Relaxed point defects in TeMgZn4O8 (P43212)

Each is one defect in a periodic cell, named by the atoms that it adds and removes. Nearby atoms may have rearranged, and its site needn't be the most stable one. Unless it was free, the lattice is the bulk crystal's, which may come from another functional.

Li in place of one Zn atom (LiMg8O64Te8Zn31, charge +1), loosely relaxed in r2SCAN:
112
Lattice="-8.542 -8.542 0 8.542 -8.542 0 0 -8.542 8.546" pbc="T T T"
O 1.089 -9.383 0.045
Te -7.475 -7.495 0.009
O -5.553 -7.512 0.039
O 2.981 -7.478 0.038
Mg 5.284 -11.654 0.093
O -7.433 -9.426 0.065
O -3.165 -13.803 0.211
Zn -5.186 -9.606 0.185
O -3.191 -5.271 0.21
O 4.93 -9.651 0.678
Zn -2.13 -8.523 1.043
Zn 2.153 -12.846 1.052
Zn 2.153 -4.277 1.053
Zn 6.465 -8.464 1.205
O 3.839 -9.603 1.757
O 1.081 -16.1 1.941
Zn -0.869 -11.759 1.949
O 1.132 -7.588 1.933
Mg 1.012 -9.652 2.049
Zn -0.938 -3.21 1.963
O -1.257 -13.811 2.115
O 5.413 -12.006 2.12
O -3.16 -11.913 2.068
O 1.131 -11.605 2.112
Mg -7.389 -9.718 2.143
O -5.415 -9.594 2.145
Zn 3.281 -7.582 2.137
Te -3.19 -5.385 2.14
O -1.263 -5.339 2.088
O 1.025 -3.158 2.12
O -3.194 -15.75 2.219
O -5.12 -13.891 2.188
O 3.416 -13.93 2.205
Te -3.19 -13.832 2.151
O -3.239 -7.299 2.175
Zn 3.196 -16.177 2.336
O -1.026 -9.632 2.326
O -0.984 -18.182 2.369
Zn -0.003 -14.954 3.206
Zn -4.294 -10.706 3.2
Zn -0.002 -6.448 3.188
Zn 4.429 -10.773 3.286
O -3.279 -13.858 4.084
O 5.282 -13.936 4.082
Zn -7.482 -11.929 4.082
Zn 1.087 -11.872 4.077
O 3.222 -7.505 4.128
O 0.883 -18.198 4.224
O -1.022 -11.536 4.219
O 0.873 -9.622 4.157
O -1.029 -20.081 4.266
Te -1.037 -18.152 4.306
O -2.968 -18.109 4.34
O -1.082 -16.216 4.341
O 3.239 -15.954 4.303
Mg -5.433 -14.017 4.253
Mg 3.116 -13.971 4.271
O -7.411 -13.9 4.267
O 1.138 -13.834 4.25
O -3.006 -9.587 4.276
Te -1.07 -9.615 4.26
O -1.123 -7.687 4.343
Zn -3.35 -16.009 4.424
Zn 5.2 -15.999 4.484
O -5.371 -11.834 4.484
O 3.196 -11.783 4.457
Zn 2.107 -17.083 5.348
Zn 6.4 -12.81 5.348
Zn 2.131 -8.542 5.328
Zn -2.161 -12.761 5.357
O -1.073 -18.056 6.228
Zn -7.665 -13.913 6.22
Zn 0.909 -13.858 6.214
O -1.123 -9.572 6.196
O -5.359 -13.698 6.328
O 3.182 -13.665 6.335
O 1.24 -20.365 6.366
Te 3.158 -20.31 6.42
O 3.194 -18.378 6.427
Zn 5.209 -18.085 6.352
O -3.16 -16.012 6.387
Mg 7.36 -15.986 6.442
Mg -1.175 -15.889 6.412
O 7.45 -14.001 6.408
O -1.058 -13.899 6.417
O 1.279 -11.767 6.363
Te 3.21 -11.733 6.411
O 3.236 -9.806 6.433
O 5.372 -16.159 6.501
O 5.141 -11.7 6.461
O -3.419 -11.618 6.524
Zn -3.209 -17.978 6.58
O -7.56 -16.02 6.616
O 0.992 -15.957 6.599
Zn 0.018 -19.199 7.467
Zn -4.288 -14.938 7.495
Zn 4.254 -14.936 7.498
Zn 0.005 -10.669 7.475
O 3.23 -20.287 8.329
O 3.281 -11.717 8.339
Zn -1.072 -22.269 8.359
Li 3.104 -18.139 8.445
Zn -1.084 -13.652 8.368
O -0.884 -24.591 8.499
O 1.003 -22.653 8.517
O -1.113 -20.303 8.541
Mg -3.098 -20.182 8.536
O -3.226 -18.206 8.535
O -0.865 -15.966 8.483
Te 1.067 -15.991 8.527
O 1 -14.061 8.524
O -1.255 -11.649 8.545

Li in place of one Zn atom (LiMg8O64Te8Zn31, atomic moments summing to 0.9 μB), loosely relaxed in r2SCAN:
112
Lattice="-8.542 -8.542 0 8.542 -8.542 0 0 -8.542 8.546" pbc="T T T"
Mg 5.388 -11.631 0.016
O -3.214 -9.668 0.008
O 5.296 -9.654 0.03
Te -7.464 -7.477 0
O -5.539 -7.514 0.037
Li 3.322 -9.603 0.14
O -7.439 -9.41 0.06
O 1.074 -9.402 0.063
O 2.997 -7.497 0.061
O -3.175 -13.81 0.203
Zn -5.181 -9.608 0.183
O -3.183 -5.269 0.207
Zn 2.172 -12.806 1.034
Zn -2.107 -8.524 1.072
Zn 6.416 -8.537 1.063
Zn 2.151 -4.295 1.052
O 1.095 -16.086 1.934
Zn -0.911 -11.743 1.947
O 1.094 -7.556 1.936
Zn -0.921 -3.206 1.951
Te -3.194 -13.88 2.137
O -1.266 -13.84 2.097
O 5.385 -11.951 2.087
O -3.162 -11.947 2.073
O -7.494 -11.692 2.119
O 1.055 -11.697 2.125
Mg -7.381 -9.706 2.134
Mg 1.189 -9.714 2.103
O -5.395 -9.594 2.147
O 3.18 -9.589 2.133
Te -3.201 -5.346 2.139
O -1.274 -5.31 2.098
O -3.215 -15.805 2.177
O -5.126 -13.919 2.191
O 3.409 -13.915 2.2
Zn 3.245 -7.652 2.235
O -3.238 -7.272 2.176
O -0.995 -18.175 2.339
Zn 3.205 -16.169 2.323
O -0.997 -9.639 2.34
Zn -0.008 -14.957 3.199
Zn -4.261 -10.697 3.224
Zn 4.287 -10.685 3.204
Zn -0.006 -6.434 3.186
O -3.27 -13.903 4.071
O 5.273 -13.911 4.075
Zn -7.47 -11.901 4.089
Zn 1.067 -11.893 4.091
O -1.03 -20.081 4.234
O 0.866 -18.191 4.205
O -5.313 -15.982 4.225
O -1.034 -11.543 4.237
O 0.868 -9.655 4.204
Te -1.064 -18.153 4.275
O -2.992 -18.119 4.314
O -1.097 -16.219 4.332
O 3.224 -15.952 4.288
Mg -5.43 -13.979 4.259
Mg 3.115 -13.97 4.275
O -7.419 -13.873 4.264
O 1.126 -13.858 4.279
O -2.998 -9.571 4.311
Te -1.072 -9.621 4.273
O -1.102 -7.684 4.334
Zn -3.344 -16.02 4.442
Zn 5.189 -16.026 4.459
O -5.361 -11.835 4.469
O 3.185 -11.819 4.476
Zn -2.153 -12.794 5.346
Zn 6.399 -12.8 5.333
Zn 2.126 -8.559 5.328
Zn 2.124 -17.107 5.352
O -1.088 -18.076 6.206
Zn -7.609 -13.876 6.234
O -1.096 -9.539 6.208
Zn 0.935 -13.881 6.252
O -5.376 -13.684 6.335
O 1.267 -20.324 6.363
Te 3.194 -20.276 6.413
O 3.249 -18.363 6.396
O -3.145 -16.027 6.41
O 5.402 -16.043 6.436
Mg -1.152 -15.924 6.409
Mg 7.392 -15.938 6.406
O 7.502 -13.951 6.392
O -1.039 -13.935 6.4
O 3.171 -13.678 6.352
O 1.278 -11.775 6.376
Te 3.204 -11.742 6.408
O 3.243 -9.813 6.443
O -3.404 -11.701 6.473
O 5.14 -11.711 6.47
Zn -3.201 -17.998 6.588
Zn 5.289 -17.999 6.632
O -7.536 -16.002 6.608
O 1.001 -15.994 6.608
Zn 0.027 -19.196 7.472
Zn 4.239 -14.952 7.51
Zn -4.286 -14.924 7.484
Zn 0.001 -10.669 7.472
O 3.28 -20.27 8.328
O 3.282 -11.719 8.341
Zn -1.061 -22.279 8.363
Zn -1.066 -13.743 8.377
O -0.859 -24.517 8.481
O 1.041 -22.634 8.499
O -1.123 -20.313 8.527
Mg -3.106 -20.196 8.543
O -0.863 -15.964 8.483
Te 1.086 -16.03 8.544
O 1.033 -14.089 8.502
O -1.151 -11.77 8.53

Li in place of one Zn atom (LiMg16O128Te16Zn63, charge -1), loosely relaxed in r2SCAN:
224
Lattice="8.542 8.542 -8.546 8.542 -8.542 -8.546 -8.542 8.542 -8.546" pbc="T T T"
Mg 9.696 7.384 -23.497
O 7.545 7.451 -23.296
O 5.264 11.723 -21.572
Zn 9.601 5.192 -21.545
O 7.504 5.546 -21.397
O 9.401 7.438 -21.423
Te 7.462 7.474 -21.356
O 5.541 7.517 -21.342
O 7.437 9.411 -21.306
O 11.717 5.271 -21.163
Zn 5.178 9.599 -21.182
Zn 6.384 4.289 -20.292
Zn 9.459 3.206 -19.412
O 7.444 7.557 -19.429
O 3.156 3.405 -19.291
O 11.705 3.405 -19.295
O 9.813 5.308 -19.259
O 3.171 11.951 -19.29
O 7.494 3.137 -19.244
Te 11.741 5.34 -19.231
Te 3.206 5.354 -19.211
O 5.139 5.367 -19.165
O 3.248 7.264 -19.245
O 5.398 9.621 -19.224
Mg 7.378 9.699 -19.226
Zn 5.274 7.67 -18.971
Zn 12.8 2.148 -18.163
Zn 4.252 2.163 -18.16
Zn 8.529 6.426 -18.164
Zn 4.235 10.671 -18.128
Zn 7.463 3.356 -17.281
O 3.283 5.35 -17.3
O 7.677 1.099 -17.16
O 2.996 1.032 -17.056
O 11.539 1.033 -17.061
Te 1.068 1.07 -17.091
Te 9.61 1.066 -17.098
O 1.031 2.994 -17.122
O 9.573 2.994 -17.133
O 7.402 5.315 -17.099
Mg 5.397 5.474 -17.073
O 5.318 7.424 -17.059
Te 1.089 9.589 -17.087
O 1.034 11.534 -17.133
O 1.061 7.678 -17.027
O 2.998 9.585 -17.031
O 5.363 3.268 -16.885
Li 3.384 7.471 -16.868
Zn 6.418 0.012 -16.019
Zn 14.961 0.007 -16.015
Zn 2.169 4.288 -16.049
Zn 10.683 4.258 -16.031
Zn 6.402 8.543 -16.024
Zn 2.143 12.788 -16.033
O 1.087 0.994 -15.156
O 9.632 0.996 -15.163
O 1.087 9.532 -15.153
Zn -0.919 5.34 -15.148
Zn 7.616 5.337 -15.138
Zn -0.919 13.877 -15.133
Mg 9.7 -1.157 -14.956
O -1.279 3.236 -14.994
Te 5.341 3.198 -14.954
O 7.271 3.226 -14.989
Te 13.878 3.202 -14.958
O 5.391 5.125 -15.001
O 1.038 5.379 -14.964
O 9.586 5.399 -14.964
Mg 1.198 7.363 -14.986
Mg 9.696 7.384 -14.954
O -1.274 11.783 -14.984
O 1.05 13.943 -14.967
O 11.684 -1.052 -14.947
O 3.137 -1.045 -14.943
O 5.304 1.267 -14.916
O 13.841 1.275 -14.927
O 3.407 3.166 -14.894
O 11.944 3.169 -14.897
O 3.145 7.464 -14.944
O 5.324 9.83 -14.906
O 3.414 11.729 -14.894
O 7.545 -1.089 -14.755
Zn 3.203 0.924 -14.774
Zn 11.745 0.916 -14.776
O -1 7.444 -14.755
Zn 3.247 9.388 -14.827
O 7.553 7.454 -14.744
Zn 12.813 -2.154 -13.864
Zn 4.28 -2.147 -13.883
Zn -0.013 2.127 -13.892
Zn 8.533 2.121 -13.888
Zn 4.276 6.404 -13.9
Zn 0.002 10.656 -13.904
Zn 9.617 -3.349 -12.989
O 5.269 3.171 -13.018
Zn 1.069 5.189 -13.003
Zn 9.605 5.188 -12.996
O -3.273 11.717 -13.021
O 5.268 11.735 -13.018
O 7.509 -2.996 -12.857
O 9.403 -1.1 -12.886
O -1.039 5.542 -12.853
O 0.865 7.426 -12.883
O 9.414 7.437 -12.874
Te 7.473 -1.068 -12.819
O 5.544 -1.034 -12.785
O 7.436 0.866 -12.757
O 3.221 1.128 -12.806
O 11.756 1.133 -12.815
Mg 3.115 3.113 -12.819
Mg 11.655 3.113 -12.817
O 1.131 3.22 -12.825
O 9.673 3.223 -12.824
O 7.514 5.544 -12.847
O -2.996 7.508 -12.784
Te -1.063 7.471 -12.825
O 5.553 7.503 -12.774
Te 7.478 7.473 -12.815
O -1.101 9.405 -12.761
O 7.444 9.407 -12.754
O 3.226 9.672 -12.836
Mg 3.107 11.648 -12.836
O 1.126 11.768 -12.83
O 11.722 -3.292 -12.615
Zn 5.191 1.064 -12.636
O 3.185 5.256 -12.61
O 11.723 5.269 -12.617
Zn -3.348 9.607 -12.639
Zn 5.188 9.606 -12.65
Zn 6.399 -4.257 -11.755
Zn -2.15 4.278 -11.756
Zn 6.395 4.28 -11.758
Zn 2.133 8.528 -11.773
Zn 2.118 -0.014 -11.746
Zn 10.67 -0.02 -11.738
Zn 9.47 -5.33 -10.862
O 7.446 -0.997 -10.888
Zn 0.921 3.204 -10.861
Zn 9.466 3.196 -10.853
O -1.092 7.545 -10.888
O 7.458 7.547 -10.879
O 7.498 -5.403 -10.694
O 9.812 -3.235 -10.724
O 5.405 1.048 -10.67
Mg 7.393 1.157 -10.676
O -1.044 3.142 -10.692
O 7.494 3.142 -10.695
O 3.169 3.401 -10.738
Te -5.339 5.339 -10.681
O 1.277 5.302 -10.715
Te 3.205 5.336 -10.682
O 9.817 5.305 -10.717
O -3.142 9.594 -10.671
O 5.401 9.591 -10.68
Mg -1.157 9.698 -10.688
O 5.133 -3.168 -10.623
O 3.237 -1.274 -10.645
O -3.404 5.378 -10.622
O 5.139 5.372 -10.619
O -5.303 7.268 -10.646
O 3.236 7.266 -10.649
Zn 5.339 -0.919 -10.497
O 0.997 1.091 -10.479
O 9.543 1.088 -10.483
Zn -3.205 7.627 -10.501
Zn 5.336 7.622 -10.508
O 1.001 9.627 -10.486
Zn 8.568 -2.115 -9.614
Zn 4.265 2.147 -9.604
Zn 0.012 6.419 -9.626
Zn 8.554 6.414 -9.617
Zn 7.479 -5.187 -8.73
O 3.273 -3.182 -8.749
Zn 7.49 3.34 -8.722
Zn -1.069 3.351 -8.727
O -5.267 5.364 -8.748
O 3.277 5.361 -8.747
O 7.674 -7.44 -8.607
O 7.406 -3.223 -8.566
O -0.861 1.115 -8.603
O 7.68 1.123 -8.608
O 1.039 3 -8.58
O -1.128 5.321 -8.558
O 7.413 5.313 -8.554
Mg 5.427 -3.112 -8.549
O 5.32 -1.128 -8.531
O 1.101 -0.864 -8.485
O 2.997 1.032 -8.51
Te 1.068 1.071 -8.544
Mg -3.112 5.428 -8.546
Mg 5.432 5.425 -8.545
O -3.223 7.411 -8.536
O 5.322 7.411 -8.541
O -7.439 7.676 -8.482
O 1.105 7.674 -8.487
Zn 3.352 -1.066 -8.363
Zn -5.191 7.476 -8.362
Zn 3.355 7.474 -8.365
O 5.357 -5.267 -8.347
O -3.179 3.28 -8.342
O 5.363 3.276 -8.341
Zn 6.44 0.018 -7.484
Zn 2.151 4.259 -7.477
O 1.093 0.996 -6.61
Zn -0.913 5.338 -6.591
O 5.37 -3.406 -6.475
O -3.158 5.148 -6.47
O 5.371 5.136 -6.468
O 3.137 -1.049 -6.398
O 5.308 1.273 -6.378
Te -3.203 3.212 -6.408
O -1.271 3.248 -6.443
Te 5.341 3.202 -6.407
O 1.052 5.403 -6.415
O 3.406 3.163 -6.346
Zn 3.207 0.92 -6.227
Zn 4.284 -2.145 -5.336
Zn -0.016 2.124 -5.347
O 3.226 1.131 -4.262
Mg 3.114 3.118 -4.265
O 1.128 3.22 -4.286
Zn 2.125 -0.008 -3.198
Mg -1.157 1.158 -2.137
O 0.995 1.089 -1.933
